Relaxed point defects in Ti12O25 (Cm)

Each is one defect in a periodic cell, named by the atoms that it adds and removes. Nearby atoms may have rearranged, and its site needn't be the most stable one. Unless it was free, the lattice is the bulk crystal's, which may come from another functional.

One Ti vacancy (O75Ti35, net moment 2 μB), relaxed in r2SCAN:
110
Lattice="-7.5663 0 -7.0585 0 11.3515 0 7.9605 -17.0273 -7.0038" pbc="T T T"
Ti 0.379 -13.248 -14.041
O 0.084 -13.233 -12.139
O 0.095 -9.457 -12.138
O 0.224 -5.675 -11.927
Ti 2.067 -5.685 -11.537
Ti 1.922 -13.27 -11.375
Ti 1.937 -9.449 -11.408
O 2.332 -11.35 -11.289
O 2.298 -7.57 -11.075
O -2.951 -1.874 -11.089
O 2.247 -15.169 -11.02
O -2.937 -9.443 -11.028
O 3.831 -5.687 -10.757
O -1.405 -3.732 -10.787
O -1.411 0.016 -10.837
O 3.774 -13.259 -10.659
O 3.809 -9.458 -10.704
O -1.387 -7.574 -10.735
Ti -1.254 -5.622 -10.631
Ti 4.179 -15.135 -10.483
Ti -1.003 -9.429 -10.548
Ti -1.024 -1.866 -10.539
O -4.35 -0.002 -9.86
O 0.823 -9.472 -9.794
O -4.351 -3.907 -9.844
O 0.827 -1.806 -9.821
O -4.34 3.939 -9.786
O 1.056 -5.939 -9.336
O -1.54 -5.646 -8.833
O 3.866 -11.292 -8.609
O 3.938 -7.58 -8.612
O 0.986 -6.915 -8.635
O 3.883 -3.846 -8.602
O -1.3 -1.867 -8.645
O -1.34 1.835 -8.646
Ti 5.751 -11.333 -8.007
O -4.137 -1.919 -7.979
Ti -4.558 0.001 -8.031
O -4.155 1.919 -7.968
O 6.198 -13.261 -7.901
Ti 0.473 -9.703 -7.9
O 6.235 -9.439 -7.942
Ti 5.798 -7.595 -7.943
Ti -4.595 -3.801 -7.94
O 1.091 -3.789 -7.926
Ti 0.594 -2.076 -7.914
Ti -4.615 3.812 -7.868
Ti 5.713 -15.099 -7.849
O 0.914 -0.057 -7.7
O -4.238 5.68 -7.68
O 6.152 -5.676 -7.65
O 2.135 -9.201 -7.292
Ti -2.261 -5.677 -7.169
O -2.795 -3.769 -7.171
O 2.4 -1.872 -7.175
O -2.801 3.769 -7.178
O 7.528 -15.126 -7.06
O 7.503 -11.346 -7.07
O 7.553 -7.577 -7.077
Ti 2.714 -3.945 -7.052
Ti -2.388 -1.93 -7.071
O -2.854 -0.003 -7.126
Ti -7.545 7.565 -7.052
Ti 7.949 -17.019 -7.01
O 2.655 -5.771 -6.974
Ti 2.761 -0.054 -7.048
Ti -2.423 1.925 -7.04
Ti 3.024 -7.534 -6.902
O -0.546 -6.426 -6.359
O -5.682 -0.729 -6.353
O 4.631 -12.011 -6.287
O 4.558 -10.56 -6.294
O -0.552 -4.996 -6.317
O 4.656 -3.644 -6.275
O -0.517 -2.021 -6.314
O -5.683 0.738 -6.343
O -0.554 1.99 -6.313
O -5.707 3.656 -6.286
O -5.699 7.683 -6.306
O 4.728 -7.717 -6.237
O 2.437 -3.728 -5.12
O -2.689 -1.916 -5.134
O 2.448 0.058 -5.133
O -2.722 1.915 -5.122
O -2.715 5.645 -5.124
O 2.501 -7.693 -5.043
Ti -0.866 5.646 -4.504
Ti 4.251 -3.676 -4.413
Ti -0.827 -1.94 -4.433
Ti 4.301 0.03 -4.37
Ti -0.88 1.904 -4.377
Ti 4.269 -7.633 -4.257
O 4.663 -5.661 -4.345
O -0.43 -0.002 -4.331
O -0.513 -3.775 -4.087
O -0.51 3.743 -4.08
O 0.998 5.655 -3.781
O 1.01 -1.898 -3.655
Ti 1.327 -0.002 -3.553
O 0.983 1.886 -3.609
Ti -3.778 5.671 -3.601
Ti 1.36 -3.819 -3.497
Ti 1.347 3.782 -3.46
Ti -3.745 9.434 -3.52
O -1.945 1.785 -2.784
O -1.926 5.655 -2.809
O -1.898 9.579 -2.805
O 1.057 -0.002 -1.569
O 1.08 3.823 -1.563
O 1.09 7.518 -1.582
